Relaxed structures from a DFT study of Sc on Si's site at the antiphase boundary on (110) in SiC (F-43m)

They can include metastable forms and reference structures, such as a clean host or a free molecule. Learned potentials proposed many of the starting structures, and made any amorphous part.

A guest at one site (C176ScSi175, charge -1), relaxed in r2SCAN:
352
Lattice="6.1609 -8.7129 0 6.1609 8.7129 0 0 0 34.0665" pbc="T T T"
Si 4.6 -6.305 0.672
Sc 7.701 -6.334 0.668
C 5.991 -5.113 0.679
Si 1.54 -1.96 0.671
Si 4.612 -1.964 0.671
Si 7.701 -1.974 0.672
Si 10.79 -1.964 0.671
C 3.078 -0.874 0.678
C 6.16 -0.881 0.678
C 9.242 -0.881 0.678
Si 4.641 2.408 0.672
Si 7.701 2.389 0.672
C 6.188 3.478 0.678
C 9.214 3.478 0.678
C 3.25 3.6 0.679
C 6.163 7.839 0.678
Si 3.077 -4.138 2.222
Si 6.134 -4.127 2.221
Si 9.268 -4.127 2.221
C 7.701 -3.057 2.21
C 4.603 -3.03 2.229
Si 6.157 0.21 2.223
Si 9.245 0.21 2.223
C 4.62 1.297 2.209
C 7.701 1.295 2.208
C 10.783 1.297 2.209
Si 6.164 4.575 2.222
C 4.638 5.683 2.229
C 7.701 5.664 2.212
Si 6.164 -8.521 2.255
Si 3.077 0.192 2.255
C 1.54 1.173 2.388
Si 4.624 -6.327 3.737
Si 7.701 -1.972 3.739
Si 4.617 2.386 3.737
Si 7.701 2.387 3.737
Si 7.701 -6.348 3.772
C 6.162 -5.241 3.782
Si 1.54 -1.969 3.752
Si 4.619 -1.97 3.76
Si 10.783 -1.97 3.76
C 3.094 -0.901 3.814
C 6.162 -0.884 3.784
C 9.24 -0.884 3.784
C 3.079 3.472 3.782
C 6.161 3.474 3.778
C 9.242 3.474 3.778
C 6.147 7.812 3.814
Si 6.164 -8.5 5.342
Si 6.164 -4.151 5.331
Si 9.238 -4.151 5.331
Si 3.082 -4.147 5.33
C 4.627 -3.072 5.27
C 7.701 -3.064 5.26
Si 3.078 0.213 5.342
Si 6.16 0.214 5.328
Si 9.242 0.214 5.328
C 1.54 1.299 5.312
C 4.62 1.296 5.261
C 7.701 1.296 5.258
C 10.782 1.296 5.261
Si 6.159 4.565 5.33
C 4.615 5.641 5.27
C 7.701 5.645 5.266
Si 4.622 -6.338 6.781
Si 7.701 -6.336 6.81
Si 1.54 -1.983 6.783
Si 4.622 -1.984 6.784
Si 7.701 -1.982 6.778
Si 10.78 -1.984 6.784
Si 4.619 2.374 6.781
Si 7.701 2.374 6.779
C 6.162 -5.246 6.924
C 3.082 -0.892 6.924
C 6.162 -0.889 6.915
C 9.241 -0.889 6.915
C 3.079 3.467 6.924
C 6.16 3.465 6.917
C 9.242 3.465 6.917
C 6.159 7.821 6.924
C 6.161 -4.556 8.408
C 3.08 -0.204 8.409
C 6.161 -0.202 8.402
C 9.241 -0.202 8.402
C 3.08 4.157 8.408
C 6.16 4.155 8.402
C 9.242 4.155 8.402
C 6.161 8.509 8.409
Si 4.621 -3.463 8.53
Si 7.701 -3.462 8.528
Si 1.54 0.893 8.542
Si 4.62 0.892 8.528
Si 7.701 0.892 8.526
Si 10.782 0.892 8.528
Si 4.62 5.25 8.53
Si 7.701 5.249 8.528
Si 6.161 -5.657 9.981
Si 3.08 -1.301 9.98
Si 6.161 -1.301 9.977
Si 9.242 -1.301 9.977
Si 3.08 3.056 9.981
Si 6.161 3.055 9.977
Si 9.242 3.055 9.977
Si 6.161 7.411 9.98
C 4.62 -2.382 10.059
C 7.701 -2.381 10.057
C 1.54 1.975 10.068
C 4.62 1.974 10.057
C 7.701 1.974 10.055
C 10.782 1.974 10.057
C 4.621 6.331 10.059
C 7.701 6.33 10.058
C 6.161 -4.56 11.536
C 3.08 -0.205 11.536
C 6.161 -0.204 11.533
C 9.241 -0.204 11.533
C 3.08 4.152 11.536
C 6.161 4.151 11.533
C 9.241 4.151 11.533
C 6.161 8.508 11.536
Si 4.621 -3.474 11.566
Si 7.701 -3.473 11.566
Si 1.54 0.882 11.571
Si 4.62 0.882 11.565
Si 7.701 0.883 11.564
Si 10.782 0.882 11.565
Si 4.621 5.239 11.566
Si 7.701 5.238 11.565
Si 6.161 -5.653 13.083
C 4.621 -2.385 13.102
C 7.701 -2.384 13.101
Si 3.08 -1.297 13.082
Si 6.161 -1.297 13.081
Si 9.241 -1.297 13.081
C 1.54 1.972 13.105
C 4.62 1.971 13.101
C 7.701 1.971 13.1
C 10.782 1.971 13.101
Si 3.08 3.059 13.083
Si 6.161 3.059 13.081
Si 9.241 3.059 13.081
C 4.621 6.328 13.102
C 7.701 6.327 13.101
Si 6.161 7.415 13.082
C 6.161 -4.562 14.628
Si 4.621 -3.473 14.632
Si 7.701 -3.473 14.632
C 3.08 -0.206 14.628
C 6.161 -0.206 14.627
C 9.241 -0.206 14.627
Si 1.54 0.883 14.634
Si 4.62 0.884 14.632
Si 7.701 0.884 14.631
Si 10.782 0.884 14.632
C 3.08 4.151 14.628
C 6.161 4.15 14.627
C 9.241 4.15 14.627
Si 4.621 5.24 14.632
Si 7.701 5.24 14.632
C 6.161 8.507 14.628
Si 6.161 -5.652 16.169
C 4.621 -2.385 16.169
C 7.701 -2.384 16.169
Si 3.08 -1.296 16.169
Si 6.161 -1.296 16.168
Si 9.241 -1.296 16.168
C 1.54 1.972 16.17
C 4.621 1.972 16.169
C 7.701 1.972 16.169
C 10.782 1.972 16.169
Si 3.08 3.06 16.169
Si 6.161 3.06 16.168
Si 9.241 3.06 16.168
C 4.621 6.328 16.169
C 7.701 6.328 16.169
Si 6.161 7.417 16.169
C 6.161 -4.562 17.712
Si 4.621 -3.473 17.705
Si 7.701 -3.473 17.705
C 3.08 -0.206 17.712
C 6.161 -0.206 17.712
C 9.241 -0.206 17.712
Si 1.54 0.883 17.705
Si 4.621 0.883 17.705
Si 7.701 0.883 17.705
Si 10.782 0.883 17.705
C 3.08 4.151 17.712
C 6.161 4.15 17.712
C 9.241 4.15 17.712
Si 4.621 5.24 17.705
Si 7.701 5.24 17.705
C 6.161 8.507 17.712
C 4.621 -2.385 19.237
C 7.701 -2.385 19.237
C 1.54 1.971 19.236
C 4.621 1.971 19.237
C 7.701 1.971 19.238
C 10.782 1.971 19.237
C 4.621 6.328 19.237
C 7.701 6.327 19.237
Si 6.161 -5.654 19.255
Si 3.08 -1.298 19.255
Si 6.161 -1.297 19.255
Si 9.241 -1.297 19.255
Si 3.08 3.059 19.255
Si 6.161 3.059 19.255
Si 9.241 3.059 19.255
Si 6.161 7.415 19.255
C 6.161 -4.561 20.804
Si 4.621 -3.474 20.771
Si 7.701 -3.474 20.771
C 3.08 -0.205 20.804
C 6.161 -0.205 20.805
C 9.241 -0.205 20.805
Si 1.54 0.882 20.769
Si 4.621 0.882 20.771
Si 7.701 0.882 20.771
Si 10.782 0.882 20.771
C 3.08 4.152 20.804
C 6.161 4.151 20.805
C 9.241 4.151 20.805
Si 4.621 5.239 20.771
Si 7.701 5.238 20.771
C 6.161 8.508 20.804
C 4.621 -2.383 22.28
C 7.701 -2.382 22.281
C 1.54 1.974 22.277
C 4.621 1.974 22.281
C 7.701 1.974 22.282
C 10.782 1.974 22.281
C 4.621 6.33 22.28
C 7.701 6.33 22.281
Si 6.161 -5.658 22.357
Si 3.08 -1.301 22.357
Si 6.161 -1.301 22.358
Si 9.241 -1.301 22.358
Si 3.08 3.055 22.357
Si 6.161 3.055 22.359
Si 9.241 3.055 22.359
Si 6.161 7.411 22.357
Si 4.621 -3.464 23.807
Si 7.701 -3.464 23.808
Si 1.54 0.892 23.802
Si 4.62 0.892 23.808
Si 7.701 0.892 23.809
Si 10.782 0.892 23.808
Si 4.62 5.248 23.807
Si 7.701 5.248 23.808
C 6.161 -4.558 23.932
C 3.08 -0.203 23.931
C 6.161 -0.202 23.935
C 9.241 -0.202 23.935
C 3.08 4.155 23.932
C 6.161 4.154 23.934
C 9.242 4.154 23.934
C 6.161 8.51 23.931
C 6.161 -5.246 25.417
C 3.081 -0.892 25.415
C 6.161 -0.89 25.42
C 9.241 -0.89 25.42
C 3.08 3.467 25.417
C 6.161 3.465 25.42
C 9.242 3.465 25.42
C 6.16 7.821 25.415
Si 7.701 -6.339 25.543
Si 4.621 -6.34 25.554
Si 1.54 -1.984 25.553
Si 4.621 -1.984 25.552
Si 7.701 -1.983 25.555
Si 10.781 -1.984 25.552
Si 4.62 2.373 25.554
Si 7.701 2.372 25.556
Si 6.161 -8.505 26.998
Si 3.081 -4.148 27.005
Si 6.161 -4.146 27.003
Si 9.241 -4.146 27.003
Si 3.08 0.208 26.998
Si 6.161 0.209 27.006
Si 9.242 0.209 27.006
Si 6.16 4.565 27.005
C 4.621 -3.065 27.07
C 7.701 -3.064 27.074
C 1.54 1.289 27.053
C 4.62 1.291 27.073
C 7.701 1.291 27.075
C 10.782 1.291 27.073
C 4.62 5.648 27.07
C 7.701 5.646 27.071
C 6.162 -5.244 28.543
C 3.081 -0.889 28.542
C 3.079 3.469 28.543
C 6.16 7.823 28.542
Si 4.622 -6.33 28.592
Si 7.701 -6.331 28.567
Si 1.54 -1.975 28.589
Si 4.622 -1.976 28.589
Si 7.701 -1.974 28.595
Si 10.781 -1.976 28.589
C 6.161 -0.886 28.552
C 9.241 -0.886 28.552
Si 4.619 2.383 28.592
Si 7.701 2.383 28.594
C 6.16 3.469 28.55
C 9.242 3.469 28.55
Si 6.164 -8.505 30.098
Si 3.082 -4.151 30.11
Si 6.164 -4.156 30.109
Si 9.238 -4.156 30.109
C 4.627 -3.07 30.111
C 7.701 -3.063 30.121
Si 3.077 0.208 30.098
Si 6.16 0.209 30.112
Si 9.242 0.209 30.112
C 1.54 1.299 30.073
C 4.62 1.297 30.12
C 7.701 1.298 30.123
C 10.782 1.297 30.12
Si 6.159 4.562 30.11
C 4.615 5.643 30.111
C 7.701 5.647 30.116
Si 7.701 -6.35 31.63
Si 4.62 -1.972 31.643
Si 10.782 -1.972 31.643
C 3.095 -0.901 31.618
C 6.162 -0.883 31.647
C 9.24 -0.883 31.647
C 6.146 7.812 31.618
Si 4.624 -6.328 31.665
C 6.162 -5.239 31.65
Si 1.54 -1.97 31.65
Si 7.701 -1.974 31.664
Si 4.617 2.385 31.665
Si 7.701 2.386 31.665
C 3.079 3.473 31.65
C 6.161 3.475 31.652
C 9.241 3.475 31.652
C 1.54 1.171 33.014
Si 6.164 -8.522 33.166
Si 3.077 -4.139 33.2
Si 6.135 -4.129 33.203
Si 9.268 -4.129 33.203
C 7.701 -3.058 33.197
C 4.604 -3.032 33.178
Si 3.077 0.191 33.166
Si 6.158 0.208 33.2
Si 9.245 0.208 33.2
C 4.62 1.297 33.198
C 7.701 1.295 33.198
C 10.783 1.297 33.198
Si 6.164 4.573 33.2
C 4.637 5.681 33.178
C 7.701 5.663 33.194

A guest at one site (C176ScSi175, charge -1), relaxed in r2SCAN:
352
Lattice="6.1609 -8.7129 0 6.1609 8.7129 0 0 0 34.0665" pbc="T T T"
Si 4.621 -6.329 0.671
Si 7.701 -6.329 0.671
C 6.161 -5.239 0.676
Si 1.541 -1.972 0.671
Si 4.621 -1.972 0.671
Si 7.701 -1.972 0.671
Si 10.782 -1.972 0.671
C 3.081 -0.883 0.677
C 6.161 -0.882 0.677
C 9.242 -0.883 0.677
Si 4.621 2.384 0.671
Si 7.701 2.384 0.671
C 3.081 3.474 0.677
C 6.161 3.474 0.677
C 9.242 3.474 0.677
C 6.161 7.83 0.677
Si 6.161 -8.505 2.221
Si 3.081 -4.148 2.221
Si 6.161 -4.148 2.22
Si 9.241 -4.148 2.221
C 4.621 -3.06 2.202
C 7.701 -3.06 2.202
Si 3.081 0.208 2.221
Si 6.161 0.209 2.221
Si 9.242 0.208 2.221
C 1.54 1.296 2.202
C 4.621 1.297 2.203
C 7.701 1.297 2.203
C 10.782 1.296 2.202
Si 6.161 4.565 2.222
C 4.621 5.653 2.203
C 7.701 5.653 2.203
Si 4.621 -6.328 3.736
Si 7.701 -6.328 3.736
Si 1.541 -1.971 3.738
Si 4.621 -1.971 3.736
Si 7.701 -1.971 3.736
Si 10.782 -1.971 3.738
Si 4.621 2.385 3.738
Si 7.701 2.385 3.738
C 6.161 -5.241 3.766
C 3.081 -0.884 3.769
C 6.161 -0.884 3.77
C 9.242 -0.884 3.769
C 3.081 3.472 3.77
C 6.161 3.472 3.771
C 9.242 3.472 3.77
C 6.161 7.828 3.77
C 4.621 -3.062 5.244
C 7.701 -3.062 5.244
C 1.541 1.293 5.245
C 4.621 1.294 5.247
C 7.701 1.294 5.247
C 10.782 1.293 5.245
C 4.621 5.65 5.247
C 7.702 5.65 5.247
Si 6.161 -8.501 5.325
Si 3.081 -4.144 5.325
Si 6.161 -4.144 5.319
Si 9.241 -4.144 5.325
Si 3.081 0.212 5.324
Si 6.161 0.213 5.325
Si 9.242 0.212 5.324
Si 6.161 4.569 5.326
Si 4.622 -6.338 6.772
Si 7.7 -6.338 6.772
Si 1.541 -1.981 6.775
Si 4.621 -1.981 6.772
Si 7.702 -1.981 6.772
Si 10.782 -1.981 6.775
Si 4.62 2.376 6.776
Si 7.702 2.376 6.776
C 6.161 -5.243 6.888
C 3.081 -0.886 6.898
C 6.161 -0.886 6.899
C 9.242 -0.886 6.898
C 3.08 3.47 6.9
C 6.161 3.47 6.902
C 9.242 3.47 6.9
C 6.161 7.826 6.9
C 6.161 -4.556 8.368
C 3.08 -0.198 8.382
C 6.161 -0.197 8.384
C 9.242 -0.198 8.382
C 3.081 4.158 8.386
C 6.161 4.158 8.388
C 9.242 4.158 8.386
C 6.161 8.513 8.386
Si 4.621 -3.462 8.516
Si 7.701 -3.462 8.515
Si 1.54 0.893 8.519
Si 4.62 0.895 8.522
Si 7.702 0.895 8.522
Si 10.782 0.893 8.519
Si 4.621 5.251 8.523
Si 7.702 5.251 8.523
Si 6.161 -5.654 9.947
C 4.62 -2.378 10.031
C 7.702 -2.378 10.031
Si 3.08 -1.296 9.969
Si 6.161 -1.297 9.969
Si 9.243 -1.296 9.969
C 1.539 1.976 10.034
C 4.621 1.977 10.04
C 7.702 1.977 10.04
C 10.783 1.976 10.034
Si 3.079 3.057 9.972
Si 6.161 3.057 9.974
Si 9.243 3.057 9.972
C 4.621 6.331 10.042
C 7.701 6.331 10.042
Si 6.161 7.414 9.975
C 6.161 -4.563 11.469
Si 4.624 -3.473 11.548
Si 7.698 -3.473 11.548
C 3.075 -0.195 11.509
C 6.161 -0.199 11.514
C 9.247 -0.195 11.509
C 3.08 4.152 11.518
C 6.161 4.151 11.521
C 9.242 4.152 11.518
C 6.161 8.511 11.519
Si 1.538 0.889 11.558
Si 4.619 0.885 11.56
Si 7.703 0.885 11.56
Si 10.785 0.889 11.558
Si 4.62 5.238 11.562
Si 7.702 5.238 11.562
Si 6.161 -5.634 13.044
C 4.606 -2.366 13.059
C 7.716 -2.366 13.059
Si 3.081 -1.297 13.059
Si 6.161 -1.299 13.067
Si 9.241 -1.297 13.059
C 1.539 1.97 13.089
C 4.621 1.969 13.092
C 7.701 1.969 13.092
C 10.783 1.97 13.089
Si 3.077 3.058 13.081
Si 6.161 3.057 13.082
Si 9.246 3.058 13.081
C 4.622 6.327 13.087
C 7.7 6.327 13.087
Si 6.161 7.416 13.08
C 6.161 -4.441 14.43
Si 4.624 -3.458 14.595
Si 7.698 -3.458 14.595
C 3.097 -0.235 14.6
C 6.161 -0.217 14.618
C 9.225 -0.235 14.6
Si 1.566 0.864 14.632
Si 4.624 0.874 14.63
Si 7.699 0.874 14.63
Si 10.756 0.864 14.632
C 3.08 4.149 14.62
C 9.243 4.149 14.62
C 6.161 4.151 14.621
Si 4.617 5.239 14.629
Si 7.705 5.239 14.629
C 6.161 8.504 14.62
Sc 6.161 -5.638 16.168
C 4.625 -2.397 16.168
C 7.697 -2.397 16.168
Si 3.089 -1.306 16.168
Si 6.161 -1.309 16.168
Si 9.233 -1.306 16.168
C 1.707 1.847 16.168
C 10.615 1.847 16.168
C 4.647 1.967 16.168
C 7.675 1.967 16.168
Si 3.1 3.036 16.168
Si 9.222 3.036 16.168
Si 6.161 3.055 16.168
C 4.62 6.326 16.168
C 7.702 6.326 16.168
Si 6.161 7.418 16.168
Si 4.624 -3.458 17.741
Si 7.698 -3.458 17.741
C 3.097 -0.235 17.736
C 6.161 -0.216 17.718
C 9.225 -0.235 17.736
Si 1.566 0.864 17.704
Si 4.624 0.874 17.706
Si 7.699 0.874 17.705
Si 10.756 0.864 17.704
C 3.08 4.149 17.716
C 9.243 4.149 17.716
C 6.161 4.151 17.715
Si 4.618 5.239 17.707
Si 7.705 5.239 17.707
C 6.161 8.504 17.716
C 6.161 -4.441 17.906
C 1.539 1.97 19.247
C 4.621 1.969 19.244
C 7.702 1.969 19.244
C 10.783 1.97 19.247
C 4.622 6.327 19.249
C 7.7 6.327 19.249
Si 6.161 -5.634 19.292
C 4.606 -2.366 19.277
C 7.716 -2.366 19.277
Si 3.081 -1.297 19.277
Si 6.161 -1.299 19.269
Si 9.241 -1.297 19.277
Si 3.077 3.058 19.255
Si 6.161 3.057 19.254
Si 9.246 3.058 19.255
Si 6.161 7.417 19.256
Si 4.624 -3.473 20.788
Si 7.698 -3.473 20.788
C 3.075 -0.195 20.827
C 6.161 -0.199 20.822
C 9.247 -0.195 20.827
Si 1.538 0.889 20.778
Si 4.619 0.885 20.776
Si 7.703 0.885 20.776
Si 10.785 0.889 20.778
C 3.08 4.152 20.818
C 6.161 4.151 20.815
C 9.242 4.152 20.818
Si 4.62 5.238 20.774
Si 7.702 5.238 20.774
C 6.161 8.511 20.817
C 6.161 -4.563 20.867
C 4.62 -2.378 22.305
C 7.702 -2.378 22.305
C 1.539 1.976 22.302
C 4.621 1.977 22.296
C 7.702 1.977 22.295
C 10.783 1.976 22.302
C 4.621 6.331 22.294
C 7.701 6.331 22.294
Si 6.161 -5.654 22.389
Si 3.08 -1.297 22.367
Si 6.161 -1.297 22.367
Si 9.243 -1.297 22.367
Si 3.079 3.057 22.364
Si 6.161 3.057 22.362
Si 9.243 3.057 22.364
Si 6.161 7.414 22.361
Si 4.621 -3.462 23.82
Si 7.701 -3.462 23.82
Si 1.54 0.893 23.817
Si 4.62 0.895 23.814
Si 7.702 0.895 23.814
Si 10.782 0.894 23.817
Si 4.621 5.251 23.813
Si 7.702 5.251 23.813
C 6.161 4.158 23.948
C 6.161 8.513 23.95
C 6.161 -4.556 23.968
C 3.08 -0.198 23.953
C 6.161 -0.197 23.952
C 9.243 -0.198 23.953
C 3.081 4.158 23.95
C 9.242 4.158 23.95
C 6.161 -5.243 25.448
C 3.081 -0.886 25.438
C 6.161 -0.886 25.437
C 9.242 -0.886 25.438
C 3.08 3.47 25.436
C 6.161 3.47 25.434
C 9.242 3.47 25.436
C 6.161 7.826 25.436
Si 4.622 -6.338 25.564
Si 7.7 -6.338 25.564
Si 1.541 -1.981 25.561
Si 4.621 -1.981 25.564
Si 7.702 -1.981 25.564
Si 10.782 -1.981 25.56
Si 4.62 2.376 25.56
Si 7.702 2.375 25.56
Si 6.161 -8.501 27.011
Si 3.081 -4.144 27.011
Si 6.161 -4.144 27.017
Si 9.241 -4.144 27.011
Si 3.081 0.212 27.012
Si 6.161 0.213 27.011
Si 9.242 0.212 27.012
Si 6.161 4.569 27.01
C 4.621 -3.062 27.092
C 7.701 -3.062 27.092
C 1.541 1.293 27.091
C 4.621 1.294 27.089
C 7.701 1.294 27.089
C 10.782 1.293 27.091
C 4.621 5.65 27.089
C 7.702 5.65 27.089
Si 4.621 -6.328 28.6
Si 7.701 -6.328 28.6
C 6.161 -5.241 28.569
Si 1.541 -1.971 28.598
Si 4.621 -1.971 28.6
Si 7.701 -1.971 28.6
Si 10.782 -1.971 28.598
C 3.081 -0.884 28.566
C 6.161 -0.884 28.566
C 9.242 -0.884 28.566
Si 4.621 2.385 28.598
Si 7.701 2.385 28.598
C 3.081 3.472 28.566
C 6.161 3.472 28.565
C 9.242 3.472 28.566
C 6.161 7.828 28.566
Si 6.161 -8.505 30.115
Si 3.081 -4.148 30.115
Si 6.161 -4.148 30.116
Si 9.241 -4.148 30.115
C 4.621 -3.06 30.134
C 7.701 -3.06 30.134
Si 3.081 0.208 30.115
Si 6.161 0.209 30.114
Si 9.242 0.208 30.115
C 1.54 1.296 30.134
C 4.621 1.297 30.133
C 7.702 1.297 30.133
C 10.782 1.296 30.134
Si 6.161 4.565 30.114
C 4.621 5.653 30.133
C 7.701 5.653 30.133
Si 4.621 -6.329 31.665
Si 7.701 -6.329 31.665
C 6.161 -5.239 31.66
Si 1.541 -1.972 31.665
Si 4.621 -1.972 31.665
Si 7.701 -1.972 31.665
Si 10.782 -1.972 31.665
C 3.081 -0.883 31.659
C 6.161 -0.882 31.659
C 9.242 -0.883 31.659
Si 4.621 2.384 31.665
Si 7.701 2.384 31.665
C 3.081 3.474 31.659
C 6.161 3.474 31.659
C 9.242 3.474 31.659
C 6.161 7.83 31.659
Si 6.161 -8.506 33.201
Si 3.081 -4.149 33.201
Si 6.161 -4.149 33.201
Si 9.242 -4.149 33.201
C 4.621 -3.06 33.201
C 7.701 -3.06 33.201
Si 3.081 0.207 33.201
Si 6.161 0.208 33.201
Si 9.242 0.207 33.201
C 1.54 1.296 33.201
C 4.621 1.296 33.201
C 7.701 1.296 33.201
C 10.782 1.296 33.201
Si 6.161 4.564 33.201
C 4.621 5.652 33.201
C 7.701 5.652 33.201
